Relaxed crystal structures

Fe3Co4Si (Im-3m), relaxed in PBE:
{"group": "Im-3m", "cell": {"a": 5.656}, "sites": [["Co", "8c", 0.25, 0.25, 0.25], ["Fe", "6b", 0, 0.5, 0.5], ["Si", "2a", 0, 0, 0]]}

Fe4Co3Si (Im-3m), relaxed in r2SCAN:
{"group": "Im-3m", "cell": {"a": 5.666}, "sites": [["Fe", "8c", 0.25, 0.25, 0.25], ["Co", "6b", 0, 0.5, 0.5], ["Si", "2a", 0, 0, 0]]}

Fe7Co7Si2 (P-43m), relaxed in r2SCAN:
{"group": "P-43m", "cell": {"a": 5.632}, "sites": [["Si", "1a", 0, 0, 0], ["Si", "1b", 0.5, 0.5, 0.5], ["Fe", "3c", 0, 0.5, 0.5], ["Co", "3d", 0.5, 0, 0], ["Co", "4e", 0.2517, 0.2517, 0.2517], ["Fe", "4e", 0.7533, 0.7533, 0.7533]]}

Mn3Co11Si2 (Pm-3m), relaxed in r2SCAN:
{"group": "Pm-3m", "cell": {"a": 5.649}, "sites": [["Si", "1a", 0, 0, 0], ["Si", "1b", 0.5, 0.5, 0.5], ["Mn", "3c", 0, 0.5, 0.5], ["Co", "3d", 0.5, 0, 0], ["Co", "8g", 0.2466, 0.2466, 0.2466]]}

Fe3Co4Si (P4/nmm), relaxed in r2SCAN:
{"group": "P4/nmm", "origin": 1, "cell": {"a": 3.986, "c": 11.289}, "sites": [["Co", "2a", 0, 0, 0], ["Co", "2b", 0, 0, 0.5], ["Co", "4f", 0, 0, 0.247], ["Si", "2c", 0, 0.5, 0.1228], ["Fe", "2c", 0, 0.5, 0.8767], ["Fe", "2c", 0, 0.5, 0.3721], ["Fe", "2c", 0, 0.5, 0.6252]]}
